Relaxed crystal structures

Y6As5Se (C2/m), relaxed in r2SCAN:
{"group": "C2/m", "cell": {"a": 7.124, "b": 12.329, "c": 7.12, "beta": 109.53}, "sites": [["Y", "4i", 0.2451, 0, 0.7537], ["Y", "8j", 0.2458, 0.1697, 0.2465], ["As", "2a", 0, 0, 0], ["As", "4g", 0, 0.3351, 0], ["As", "4h", 0, 0.1669, 0.5], ["Se", "2d", 0, 0.5, 0.5]]}

Y6Sb5Se (C2/m), relaxed in r2SCAN:
{"group": "C2/m", "cell": {"a": 7.519, "b": 13.03, "c": 7.519, "beta": 109.45}, "sites": [["Y", "4i", 0.2537, 0, 0.7501], ["Y", "8j", 0.2527, 0.1648, 0.2524], ["Sb", "2a", 0, 0, 0], ["Sb", "4g", 0, 0.3321, 0], ["Sb", "4h", 0, 0.1665, 0.5], ["Se", "2d", 0, 0.5, 0.5]]}

La6As5Se (C2/m), relaxed in r2SCAN:
{"group": "C2/m", "cell": {"a": 7.572, "b": 13.12, "c": 7.571, "beta": 109.47}, "sites": [["La", "4i", 0.2464, 0, 0.7531], ["La", "8j", 0.2467, 0.169, 0.2473], ["As", "2a", 0, 0, 0], ["As", "4g", 0, 0.3345, 0], ["As", "4h", 0, 0.1669, 0.5], ["Se", "2d", 0, 0.5, 0.5]]}

La6As5Se (C2/m), relaxed in PBEsol:
{"group": "C2/m", "cell": {"a": 7.465, "b": 12.936, "c": 7.464, "beta": 109.46}, "sites": [["La", "4i", 0.2472, 0, 0.7524], ["La", "8j", 0.2474, 0.1685, 0.2477], ["As", "2a", 0, 0, 0], ["As", "4g", 0, 0.3344, 0], ["As", "4h", 0, 0.167, 0.5], ["Se", "2d", 0, 0.5, 0.5]]}
